Relaxed point defects in GeSnSeS (Pmc21)

Each is one defect in a periodic cell, named by the atoms that it adds and removes. Nearby atoms may have rearranged, and its site needn't be the most stable one. Unless it was free, the lattice is the bulk crystal's, which may come from another functional.

S in place of one Ge atom (Ge11S13Se12Sn12, charge +1, atomic moments summing to 0.7 μB), relaxed in r2SCAN+rVV10:
48
Lattice="-3.8568 9.1632 0 -11.5704 0 0 0 -4.5816 10.9065" pbc="T T T"
Ge -7.581 0.492 0.032
Ge -11.544 5.075 0.032
Ge -3.843 5.153 0.037
Ge -3.889 0.22 0.115
Sn -1.938 1.632 2.527
Sn -5.807 1.601 2.618
Sn -9.612 1.672 2.552
Sn -9.649 6.208 2.578
Sn -13.541 6.273 2.554
Sn -5.792 6.274 2.61
Se -7.725 -1.076 3.039
Se -11.584 3.495 3.017
Se -3.875 3.473 3.031
Se -3.895 -1.071 3.1
Se -11.596 -1.023 3.054
Se -7.693 3.489 3.114
S -13.508 5.658 5.142
S -5.786 1.034 5.213
S -9.636 1.065 5.154
S -1.962 1.071 5.206
S -9.642 5.65 5.19
S -5.757 5.67 5.214
Ge -11.563 4.149 5.439
Ge -3.86 4.145 5.433
Ge -11.523 -0.476 5.526
Ge -7.729 -0.486 5.498
Ge -7.693 4.143 5.547
Ge -3.893 -0.494 5.556
Sn -13.529 2.757 7.491
Sn -9.727 2.967 7.918
Sn -5.792 -1.565 8.073
Sn -5.869 2.949 8.062
Sn -1.961 -1.667 8.221
Sn -9.692 -1.573 8.172
Se -7.807 1.051 8.311
Se -11.589 1.078 8.419
Se -3.868 1.107 8.435
Se -7.718 -3.424 8.505
Se -3.892 -3.472 8.607
Se -11.526 -3.632 8.701
S -5.777 -0.873 10.645
S -6.163 3.076 10.63
S -9.721 3.435 10.568
S -13.327 3.54 10.564
S -9.701 -1.004 10.664
S -1.945 -1.026 10.716
S -11.025 -4.345 10.786
Ge -7.602 0.785 10.826

S in place of one Sn atom (Ge12S13Se12Sn11, charge +2), loosely relaxed in r2SCAN+rVV10:
48
Lattice="-3.8568 9.1632 0 -11.5704 0 0 0 -4.5816 10.9065" pbc="T T T"
Ge -3.801 0.436 0
Ge -7.694 0.478 0.029
Ge -3.899 5.012 0.033
Ge -11.541 0.39 0.067
Sn -13.497 6.216 2.424
Sn -9.758 6.224 2.431
Sn -1.901 1.542 2.54
Sn -5.826 1.756 2.496
Sn -5.831 6.038 2.838
Se -3.854 -1.201 2.898
Se -0.077 -1.166 2.857
Se -7.804 -0.994 2.9
Se -7.548 3.892 2.951
Se -3.783 3.474 3.106
Se -11.417 3.292 3.342
S -9.693 1.892 3.44
S -1.998 0.911 5.116
S -5.783 0.974 5.084
S -13.46 5.666 5.111
S -9.861 0.912 5.226
S -9.681 5.818 5.152
Ge -11.797 -0.699 5.334
Ge -7.545 -0.659 5.357
Ge -3.914 -0.591 5.384
S -5.736 5.729 5.367
Ge -7.73 4.275 5.51
Ge -3.715 4.12 5.573
Ge -11.517 4.344 5.825
Sn -9.674 -1.608 7.988
Sn -5.778 -1.581 7.993
Sn -13.507 2.951 8.029
Sn -9.641 2.971 8.03
Sn -5.783 2.957 7.957
Sn -1.924 -1.627 8.052
Se -7.698 -3.45 8.445
Se -11.564 1.107 8.437
Se -7.713 1.093 8.392
Se -11.557 -3.489 8.549
Se -3.86 -3.474 8.457
Se -3.855 1.099 8.516
S -5.767 3.491 10.543
S -9.631 -1.082 10.557
S -5.784 -1.089 10.578
S -1.945 -1.044 10.63
S -13.455 3.474 10.593
S -9.637 3.53 10.597
Ge -7.742 0.465 10.833
Ge -11.53 0.451 10.867

S in place of one Sn atom (Ge12S13Se12Sn11, charge +1, atomic moments summing to 0.7 μB), relaxed in r2SCAN+rVV10:
48
Lattice="-3.8568 9.1632 0 -11.5704 0 0 0 -4.5816 10.9065" pbc="T T T"
Ge -3.809 0.439 0.01
Ge -7.688 0.482 0.031
Ge -3.846 5.031 0.021
Ge -11.542 0.431 0.05
Sn -13.508 6.282 2.441
Sn -5.863 1.763 2.522
Sn -9.734 6.224 2.482
Sn -1.907 1.498 2.603
Sn -5.803 6.044 2.633
Se -3.864 -1.17 2.888
Se -11.617 -1.083 2.905
Se -7.78 -0.975 2.934
Se -7.608 3.852 2.922
Se -3.789 3.458 3.097
Se -11.442 3.255 3.369
S -9.782 1.766 3.496
S -5.785 0.98 5.11
S -13.463 5.688 5.106
S -2.003 0.88 5.171
S -9.673 5.824 5.165
S -9.885 0.89 5.335
S -5.727 5.723 5.252
Ge -11.791 -0.746 5.376
Ge -7.544 -0.648 5.39
Ge -3.917 -0.622 5.364
Ge -7.695 4.252 5.418
Ge -3.765 4.152 5.542
Ge -11.528 4.35 5.812
Sn -9.678 -1.599 7.989
Sn -5.77 -1.574 8.007
Sn -1.931 -1.635 8.025
Sn -13.498 2.954 8.015
Sn -9.63 2.975 8.012
Sn -5.781 2.974 7.951
Se -7.7 1.102 8.412
Se -11.553 -3.493 8.504
Se -3.861 -3.48 8.462
Se -7.7 -3.433 8.453
Se -11.554 1.113 8.456
Se -3.846 1.106 8.484
S -5.758 3.508 10.543
S -9.629 -1.087 10.564
S -5.756 -1.07 10.59
S -1.914 -1.068 10.609
S -13.455 3.49 10.588
S -9.649 3.53 10.589
Ge -11.532 0.44 10.883
Ge -7.726 0.453 10.853

Se in place of one Ge atom (Ge11S12Se13Sn12, charge +2), loosely relaxed in r2SCAN+rVV10:
48
Lattice="-3.8568 9.1632 0 -11.5704 0 0 0 -4.5816 10.9065" pbc="T T T"
Ge -3.79 4.861 0.137
Ge -11.54 4.904 0.226
Ge -7.64 4.837 0.284
Sn -9.678 6.255 2.547
Sn -9.716 1.611 2.617
Sn -5.844 1.617 2.645
Sn -1.968 1.631 2.641
Sn -13.557 6.211 2.575
Sn -5.831 6.249 2.578
Se -11.619 -1.076 3.034
Se -7.777 -1.082 2.997
Se -3.903 -1.048 3.044
Se -11.629 3.516 3.078
Se -7.78 3.466 3.059
Se -3.923 3.475 3.074
S -5.828 5.663 5.147
S -5.836 1.009 5.246
S -9.671 1.061 5.207
S -13.553 5.682 5.17
S -9.686 5.692 5.155
S -1.952 1.054 5.251
Ge -11.559 -0.496 5.497
Ge -7.791 -0.512 5.467
Ge -3.872 -0.518 5.506
Ge -11.6 4.171 5.507
Ge -7.773 4.158 5.496
Ge -3.898 4.171 5.487
Sn -5.783 2.748 7.758
Sn -13.527 2.788 7.753
Sn -5.762 -1.612 7.985
Sn -1.931 -1.502 7.991
Sn -9.531 -1.384 8.099
Sn -9.645 3.009 8.101
Se -11.475 -3.42 8.273
Se -3.774 -3.453 8.387
Se -7.721 -3.448 8.442
Se -3.832 0.975 8.533
Se -7.724 1.125 8.715
Se -11.553 1.168 8.684
S -5.647 3.53 10.5
S -13.631 3.567 10.506
Se -11.518 -4.258 10.557
S -1.861 -1.205 10.636
S -9.558 3.688 10.641
S -5.726 -1.26 10.661
S -9.643 -1.193 10.717
Ge -3.773 -3.93 10.846
Ge -7.514 -3.894 10.89

Se in place of one Ge atom (Ge11S12Se13Sn12, charge +1, atomic moments summing to 0.7 μB), relaxed in r2SCAN+rVV10:
48
Lattice="-3.8568 9.1632 0 -11.5704 0 0 0 -4.5816 10.9065" pbc="T T T"
Se -11.559 0.235 0.004
Ge -7.476 0.706 0.012
Ge -7.684 4.845 0.144
Ge -3.785 4.802 0.115
Ge -11.539 4.898 0.152
Sn -9.662 6.273 2.535
Sn -9.687 1.61 2.591
Sn -1.987 1.648 2.629
Sn -13.551 6.203 2.58
Sn -5.821 6.227 2.617
Sn -5.789 1.655 2.653
Se -7.768 -1.076 2.98
Se -11.611 3.505 3.023
Se -7.765 3.486 3.013
Se -11.608 -1.118 3.145
Se -3.892 -1.048 3.071
Se -3.901 3.499 3.128
S -9.677 5.643 5.134
S -9.652 1.097 5.182
S -5.836 1.07 5.228
S -1.937 1.086 5.224
S -13.459 5.683 5.157
S -5.885 5.674 5.173
Ge -7.763 -0.479 5.453
Ge -3.86 -0.45 5.523
Ge -11.582 4.115 5.466
Ge -7.772 4.101 5.463
Ge -11.571 -0.414 5.558
Ge -3.88 4.286 5.667
Sn -5.793 -1.67 7.917
Sn -9.619 -1.557 7.945
Sn -1.914 -1.578 7.873
Sn -5.758 2.833 7.907
Sn -13.578 2.904 7.977
Sn -9.641 3.032 8.079
Se -15.384 5.735 8.111
Se -7.732 -3.521 8.446
Se -3.789 -3.489 8.376
Se -3.86 1 8.551
Se -11.567 1.209 8.637
Se -7.71 1.155 8.621
S -1.845 -1.22 10.55
S -5.769 -1.298 10.582
S -9.647 -1.18 10.599
S -13.655 3.511 10.615
S -5.661 3.51 10.622
S -9.537 3.696 10.653
Ge -3.785 -3.906 10.853

Se in place of one Sn atom (Ge12S12Se13Sn11, charge +2), loosely relaxed in r2SCAN+rVV10:
48
Lattice="-3.8568 9.1632 0 -11.5704 0 0 0 -4.5816 10.9065" pbc="T T T"
Ge -7.669 0.472 0.006
Ge -3.79 0.459 0.001
Ge -11.507 0.389 0.094
Ge -3.878 5.002 0.051
Sn -9.749 6.254 2.437
Sn -1.937 1.533 2.503
Sn -5.823 1.709 2.507
Sn -13.53 6.214 2.484
Sn -5.845 6.051 2.818
Se -3.865 -1.177 2.939
Se -0.095 -1.188 2.895
Se -7.816 -1.01 2.931
Se -7.569 3.857 2.909
Se -3.796 3.458 3.093
Se -9.675 1.876 3.204
Se -11.508 3.366 3.224
S -5.8 0.997 5.098
S -1.988 0.955 5.111
S -13.492 5.646 5.138
S -9.682 5.773 5.137
S -9.849 0.941 5.186
Ge -11.799 -0.655 5.369
Ge -7.571 -0.62 5.392
Ge -3.903 -0.556 5.421
S -5.76 5.687 5.361
Ge -7.726 4.238 5.47
Ge -3.746 4.094 5.562
Ge -11.524 4.309 5.78
Sn -9.665 -1.605 7.989
Sn -5.77 -1.598 7.979
Sn -1.914 -1.622 8.047
Sn -13.505 2.945 8.046
Sn -9.629 2.977 8.047
Sn -5.777 2.973 7.999
Se -7.69 -3.472 8.426
Se -7.7 1.1 8.42
Se -3.848 -3.472 8.453
Se -11.547 1.109 8.464
Se -3.856 1.102 8.536
Se -11.543 -3.474 8.579
S -9.606 -1.084 10.56
S -5.767 -1.097 10.565
S -1.94 -1.06 10.634
S -13.447 3.49 10.612
S -9.619 3.534 10.614
S -5.764 3.51 10.582
Ge -11.514 0.437 10.904
Ge -7.708 0.459 10.853

Se in place of one Sn atom (Ge12S12Se13Sn11, charge +1, atomic moments summing to 0.7 μB), loosely relaxed in r2SCAN+rVV10:
48
Lattice="-3.8568 9.1632 0 -11.5704 0 0 0 -4.5816 10.9065" pbc="T T T"
Ge -3.8 0.446 0.001
Ge -7.681 0.482 0.024
Ge -3.839 5.02 0.026
Ge -11.534 0.436 0.052
Sn -13.519 6.283 2.436
Sn -5.855 1.752 2.54
Sn -9.726 6.232 2.48
Sn -1.92 1.516 2.61
Sn -5.807 6.05 2.61
Se -3.868 -1.157 2.889
Se -0.063 -1.091 2.899
Se -7.784 -0.977 2.932
Se -7.609 3.852 2.929
Se -3.805 3.465 3.109
Se -11.502 3.322 3.341
Se -9.727 1.746 3.359
S -5.802 0.982 5.122
S -13.476 5.708 5.114
S -1.998 0.882 5.173
S -5.735 5.734 5.242
S -9.675 5.835 5.162
Ge -11.798 -0.762 5.374
Ge -7.57 -0.659 5.4
Ge -3.924 -0.618 5.364
S -9.854 0.831 5.36
Ge -7.699 4.266 5.44
Ge -3.777 4.169 5.555
Ge -11.539 4.362 5.805
Sn -9.671 -1.601 7.998
Sn -5.765 -1.569 8.008
Sn -1.926 -1.634 8.024
Sn -13.494 2.946 8.017
Sn -9.627 2.968 8.016
Sn -5.78 2.967 7.957
Se -7.692 -3.436 8.45
Se -7.698 1.099 8.429
Se -11.547 -3.494 8.502
Se -3.858 -3.48 8.452
Se -11.547 1.108 8.468
Se -3.843 1.104 8.488
S -5.751 3.512 10.547
S -9.621 -1.101 10.576
S -5.749 -1.08 10.597
S -1.909 -1.084 10.613
S -13.451 3.494 10.588
S -9.642 3.535 10.588
Ge -11.53 0.423 10.896
Ge -7.716 0.439 10.87

Ge in place of one S atom (Ge13S11Se12Sn12, charge -2), relaxed in r2SCAN+rVV10:
48
Lattice="-3.8568 9.1632 0 -11.5704 0 0 0 -4.5816 10.9065" pbc="T T T"
Ge -7.661 5.041 0.025
Ge -11.469 5.054 0.042
Ge -11.476 0.434 0.126
Ge -3.869 0.43 0.087
Ge -7.578 0.455 0.092
Ge -3.79 5.036 0.084
Sn -9.685 6.288 2.423
Sn -5.818 1.61 2.55
Sn -1.979 1.631 2.562
Sn -9.703 1.682 2.605
Sn -13.564 6.213 2.63
Sn -5.821 6.17 2.557
Se -7.731 3.524 2.927
Se -11.656 3.563 2.977
Se -7.762 -1.116 3.107
Se -3.872 -1.1 3.076
Se -0.089 -1.121 3.098
Se -3.901 3.487 3.053
S -9.632 5.576 5.1
Ge -9.673 1.08 5.219
S -5.779 1.08 5.172
S -2.004 1.092 5.192
S -13.567 5.633 5.219
S -5.837 5.575 5.162
Ge -11.515 4.071 5.423
Ge -7.747 4.063 5.383
Ge -3.877 -0.415 5.523
Ge -3.885 4.097 5.527
Ge -11.65 -0.474 5.559
Ge -7.682 -0.47 5.564
Sn -9.605 2.696 7.436
Sn -9.625 -1.646 7.957
Sn -5.785 -1.589 7.986
Sn -1.952 -1.596 8.034
Sn -13.454 3.005 8.075
Sn -5.817 3.032 8.097
Se -7.671 -3.453 8.519
Se -3.853 -3.496 8.536
Se -7.612 1.033 8.463
Se -11.577 1.067 8.49
Se -11.559 -3.465 8.557
Se -3.834 1.184 8.553
S -9.613 -1.056 10.565
S -5.74 -1.062 10.656
S -1.891 -1.047 10.674
S -13.429 3.513 10.667
S -5.793 3.487 10.676
S -9.601 3.521 10.755

Ge in place of one S atom (Ge13S11Se12Sn12, charge -1, atomic moments summing to 0.6 μB), loosely relaxed in r2SCAN+rVV10:
48
Lattice="-3.8568 9.1632 0 -11.5704 0 0 0 -4.5816 10.9065" pbc="T T T"
Ge -11.498 0.484 0.037
Ge -7.73 0.462 0.03
Ge -11.498 4.988 0.022
Ge -7.648 5.001 0.035
Ge -3.805 0.442 0.05
Ge -3.771 4.991 0.064
Sn -5.814 1.604 2.518
Sn -9.679 1.694 2.503
Sn -1.971 1.574 2.566
Sn -9.719 6.223 2.608
Sn -5.775 6.221 2.662
Sn -13.569 6.253 2.729
Se -11.657 3.514 2.889
Se -7.718 3.534 2.882
Se -3.892 3.463 2.962
Se -3.91 -1.134 3.1
Se -7.762 -1.104 3.211
Se -11.627 -1.06 3.257
S -5.756 1.137 5.168
S -2.036 1.13 5.206
Ge -9.672 1.321 5.197
S -13.554 5.542 5.222
S -9.644 5.461 5.182
S -5.834 5.523 5.174
Ge -11.403 3.826 5.377
Ge -7.815 3.88 5.369
Ge -3.886 4.04 5.445
Ge -3.904 -0.399 5.536
Ge -11.606 -0.293 5.693
Ge -7.715 -0.3 5.651
Sn -9.634 -1.644 7.827
Sn -1.925 -1.634 7.895
Sn -5.769 -1.641 7.956
Sn -13.51 2.982 8.005
Sn -9.622 3.037 8.09
Sn -5.756 3.036 8.062
Se -11.546 -3.47 8.47
Se -7.699 -3.49 8.472
Se -3.831 -3.549 8.502
Se -11.545 1.143 8.5
Se -3.839 1.127 8.521
Se -7.665 1.151 8.512
S -9.596 -1.08 10.488
S -1.866 -1.104 10.547
S -5.753 -1.102 10.592
S -13.477 3.514 10.625
S -9.641 3.509 10.684
S -5.714 3.516 10.67

Ge in place of one Se atom (Ge13S12Se11Sn12, charge -2), loosely relaxed in r2SCAN+rVV10:
48
Lattice="-3.8568 9.1632 0 -11.5704 0 0 0 -4.5816 10.9065" pbc="T T T"
Ge -7.65 4.945 0.111
Ge -3.81 4.93 0.142
Sn -5.823 1.648 2.532
Sn -9.704 6.148 2.479
Sn -13.599 6.271 2.54
Sn -5.762 6.294 2.539
Sn -9.71 1.544 2.617
Sn -1.962 1.56 2.643
Se -7.736 -1.111 2.991
Se -3.93 -1.11 2.992
Se -7.784 3.475 2.991
Se -3.891 3.477 3.038
Se -11.61 -1.081 3.128
Se -11.616 3.435 3.081
S -5.821 1.039 5.148
S -9.672 5.63 5.12
S -5.859 5.67 5.125
S -9.533 1.086 5.227
S -2.082 1.079 5.237
S -13.498 5.626 5.15
Ge -7.704 -0.491 5.457
Ge -3.888 -0.5 5.456
Ge -11.595 4.12 5.532
Ge -7.739 4.112 5.474
Ge -3.874 4.157 5.538
Ge -11.535 -0.222 6.106
Sn -13.472 2.832 7.944
Sn -9.652 -1.572 8.017
Sn -5.771 -1.569 7.999
Sn -9.68 2.879 7.991
Sn -1.89 -1.517 8.064
Sn -5.785 2.944 8.063
Se -7.686 -3.469 8.381
Se -11.56 -3.424 8.431
Ge -11.548 1.039 8.353
Se -3.803 -3.406 8.456
Se -7.664 1.094 8.567
Se -3.884 1.072 8.593
S -13.458 3.547 10.538
S -9.565 -1.155 10.604
S -9.601 3.559 10.568
S -5.738 3.582 10.608
S -5.767 -1.165 10.652
S -1.908 -1.154 10.652
Ge -7.668 -4.097 10.841
Ge -11.496 0.407 10.762
Ge -11.472 -4.085 10.897
Ge -3.818 -4.053 10.89

Ge in place of one Se atom (Ge13S12Se11Sn12, charge -1, atomic moments summing to 0.6 μB), loosely relaxed in r2SCAN+rVV10:
48
Lattice="-3.8568 9.1632 0 -11.5704 0 0 0 -4.5816 10.9065" pbc="T T T"
Ge -7.68 4.917 0.136
Ge -3.816 4.929 0.145
Sn -5.813 1.646 2.538
Sn -9.711 6.173 2.504
Sn -13.585 6.274 2.544
Sn -5.762 6.294 2.53
Sn -9.722 1.555 2.616
Sn -1.961 1.597 2.635
Se -7.746 -1.085 2.999
Se -3.921 -1.106 2.977
Se -7.78 3.464 3.001
Se -3.894 3.494 3.043
Se -11.611 -1.071 3.14
Se -11.615 3.455 3.087
S -5.798 1.041 5.149
S -9.672 5.643 5.121
S -5.849 5.657 5.119
S -9.54 1.105 5.235
S -2.055 1.071 5.22
S -13.491 5.638 5.151
Ge -3.881 -0.512 5.439
Ge -7.691 -0.48 5.457
Ge -11.605 4.127 5.528
Ge -7.738 4.119 5.456
Ge -3.869 4.154 5.527
Ge -11.514 -0.24 5.977
Sn -13.497 2.824 7.94
Sn -9.635 -1.59 7.98
Sn -5.773 -1.57 7.98
Sn -1.909 -1.572 8.079
Sn -9.677 2.794 8.108
Sn -5.759 2.96 8.054
Ge -11.614 0.996 8.34
Se -7.674 -3.477 8.377
Se -3.84 -3.453 8.42
Se -11.55 -3.444 8.419
Se -7.647 1.114 8.584
Se -3.878 1.079 8.584
S -13.449 3.554 10.531
S -9.615 -1.156 10.591
S -5.767 -1.166 10.64
S -9.588 3.592 10.608
S -5.741 3.584 10.608
S -1.872 -1.146 10.669
Ge -7.686 -4.07 10.842
Ge -11.504 0.427 10.837
Ge -11.482 -4.081 10.899
Ge -3.802 -4.037 10.904

Sn in place of one S atom (Ge12S11Se12Sn13, charge -2), relaxed in r2SCAN+rVV10:
48
Lattice="-3.8568 9.1632 0 -11.5704 0 0 0 -4.5816 10.9065" pbc="T T T"
Ge -11.529 0.37 0.119
Ge -3.765 0.233 0.195
Ge -7.924 0.331 0.305
Sn -9.653 1.713 2.201
Sn -5.769 1.631 2.426
Sn -1.942 1.607 2.569
Sn -9.733 6.109 2.58
Sn -5.815 6.152 2.57
Se -7.684 3.516 2.838
Sn -13.656 6.212 2.808
Se -11.625 3.516 2.946
Se -3.882 3.464 3.012
Se -7.761 -1.175 3.122
Se -3.942 -1.186 3.056
Se -0.173 -1.043 3.158
Sn -9.641 1.258 5.011
S -5.738 1.075 5.1
S -5.867 5.556 5.132
S -2.079 1.083 5.199
S -9.557 5.392 5.222
S -13.792 5.753 5.316
Ge -7.716 3.883 5.367
Ge -3.931 -0.467 5.502
Ge -11.082 3.587 5.484
Ge -3.92 4.166 5.484
Ge -11.736 -0.399 5.596
Ge -7.576 -0.429 5.579
Sn -13.457 3.116 7.821
Sn -9.661 -1.629 7.916
Sn -1.976 -1.622 7.994
Sn -5.724 3.031 7.972
Sn -5.778 -1.658 8.157
Sn -9.548 3.107 8.158
Se -7.622 1.119 8.37
Se -11.544 1.247 8.415
Se -3.778 1.169 8.396
Se -11.577 -3.435 8.593
Se -3.831 -3.537 8.669
Se -7.763 -3.429 8.776
S -9.671 -0.839 10.519
S -1.859 -0.955 10.568
S -13.58 3.442 10.639
S -5.683 3.378 10.65
S -5.716 -0.957 10.66
S -9.384 3.236 10.724
Ge -11.551 0.639 10.861
Ge -3.776 0.578 10.874
Ge -7.722 0.666 10.852

Sn in place of one S atom (Ge12S11Se12Sn13, charge -1, atomic moments summing to 0.6 μB), relaxed in r2SCAN+rVV10:
48
Lattice="-3.8568 9.1632 0 -11.5704 0 0 0 -4.5816 10.9065" pbc="T T T"
Ge -7.654 5.107 0.01
Ge -3.766 5.104 0.018
Ge -11.496 0.379 0.083
Ge -7.757 0.36 0.127
Ge -3.781 0.335 0.201
Sn -9.681 1.876 2.095
Sn -5.793 1.637 2.475
Sn -1.961 1.625 2.568
Sn -9.736 6.121 2.605
Sn -5.815 6.194 2.562
Sn -13.649 6.225 2.808
Se -7.667 3.566 2.87
Se -3.948 -1.17 3.042
Se -3.895 3.477 3.026
Se -11.669 3.558 2.985
Se -0.144 -1.012 3.129
Se -7.764 -1.173 3.155
Sn -9.658 1.275 5.026
S -5.739 1.069 5.129
S -5.87 5.574 5.149
S -2.081 1.085 5.19
S -9.556 5.411 5.232
S -13.782 5.734 5.323
Ge -7.685 3.94 5.395
Ge -3.917 -0.475 5.487
Ge -11.083 3.607 5.49
Ge -3.927 4.15 5.505
Ge -11.749 -0.395 5.573
Ge -7.586 -0.415 5.579
Sn -9.664 -1.718 7.8
Sn -13.475 3.022 7.861
Sn -1.956 -1.629 7.982
Sn -5.744 3.029 8.018
Sn -5.766 -1.644 8.09
Sn -9.58 3.109 8.164
Se -11.514 1.176 8.438
Se -11.584 -3.48 8.55
Se -7.664 1.14 8.463
Se -3.82 1.143 8.457
Se -7.705 -3.485 8.602
Se -3.835 -3.53 8.663
S -9.622 -0.99 10.571
S -1.859 -1.001 10.583
S -13.483 3.449 10.61
S -5.749 -1.022 10.651
S -5.702 3.432 10.69
S -9.628 3.414 10.75
Ge -11.527 0.554 10.886

Sn in place of one Se atom (Ge12S12Se11Sn13, charge -2), relaxed in r2SCAN+rVV10:
48
Lattice="-3.8568 9.1632 0 -11.5704 0 0 0 -4.5816 10.9065" pbc="T T T"
Ge -3.809 0.565 0.004
Ge -11.495 4.893 0.052
Ge -7.646 4.944 0.114
Ge -3.806 4.916 0.156
Sn -5.837 1.628 2.549
Sn -9.698 6.142 2.477
Sn -13.602 6.255 2.53
Sn -5.777 6.298 2.529
Sn -1.968 1.544 2.627
Sn -9.704 1.553 2.582
Se -7.741 -1.13 2.98
Se -3.934 -1.105 3.004
Se -7.786 3.473 2.989
Se -3.896 3.466 3.018
Se -11.607 -1.068 3.083
Se -11.617 3.429 3.082
S -13.495 5.601 5.134
S -9.677 5.615 5.118
S -5.86 5.655 5.108
S -5.829 1.047 5.158
S -9.552 1.068 5.194
S -2.065 1.06 5.234
Ge -7.717 -0.487 5.452
Ge -3.889 -0.49 5.47
Ge -11.595 4.105 5.531
Ge -7.738 4.099 5.473
Ge -3.879 4.135 5.518
Ge -11.547 -0.307 5.939
Sn -5.785 -1.576 8.01
Sn -9.635 -1.542 8.013
Sn -1.897 -1.493 8.039
Sn -13.583 2.939 7.96
Sn -9.573 2.987 7.978
Sn -5.765 2.944 8.071
Se -7.671 -3.504 8.386
Se -11.553 -3.386 8.419
Sn -11.545 1.063 8.411
Se -3.806 -3.388 8.474
Se -7.651 1.115 8.564
Se -3.884 1.07 8.602
S -13.485 3.573 10.544
S -9.532 -1.189 10.639
S -9.565 3.559 10.56
S -5.735 3.617 10.608
S -5.774 -1.164 10.654
S -1.952 -1.197 10.674
Ge -7.645 -4.102 10.843
Ge -11.477 -4.047 10.899

Sn in place of one Se atom (Ge12S12Se11Sn13, charge -1, atomic moments summing to 0.6 μB), relaxed in r2SCAN+rVV10:
48
Lattice="-3.8568 9.1632 0 -11.5704 0 0 0 -4.5816 10.9065" pbc="T T T"
Ge -11.528 4.79 0.243
Ge -7.665 4.91 0.156
Ge -3.828 4.859 0.198
Sn -13.497 6.137 2.517
Sn -9.678 6.128 2.502
Sn -5.813 6.219 2.487
Sn -9.675 1.641 2.636
Sn -1.977 1.623 2.628
Sn -5.835 1.657 2.62
Se -11.574 -1.102 2.895
Se -7.738 -1.142 2.909
Se -3.924 -1.1 2.887
Se -11.625 3.467 3.212
Se -7.766 3.509 3.167
Se -3.905 3.487 3.15
S -5.823 5.852 5.099
S -9.65 0.926 5.179
S -1.966 0.903 5.181
S -5.814 0.954 5.171
S -9.676 5.742 5.161
S -13.504 5.768 5.157
Ge -11.597 -0.652 5.377
Ge -7.723 -0.606 5.397
Ge -3.885 -0.634 5.38
Ge -7.733 4.279 5.636
Ge -3.882 4.305 5.646
Ge -11.59 4.251 5.659
Sn -13.574 2.849 7.891
Sn -9.598 2.917 7.93
Sn -5.771 -1.518 7.995
Sn -9.674 -1.425 8.087
Sn -1.866 -1.425 8.064
Sn -5.767 2.904 8.066
Se -11.54 -3.36 8.36
Se -7.703 -3.404 8.367
Se -3.793 -3.364 8.407
Sn -11.553 1.024 8.613
Se -7.653 1.101 8.606
Se -3.902 1.05 8.63
S -13.474 3.609 10.461
S -9.586 3.609 10.483
S -5.723 3.641 10.576
S -1.941 -1.265 10.72
S -9.559 -1.244 10.732
S -5.774 -1.196 10.668
Ge -7.659 -4.061 10.793
Ge -11.48 -4.007 10.816
Ge -3.816 -4.002 10.846
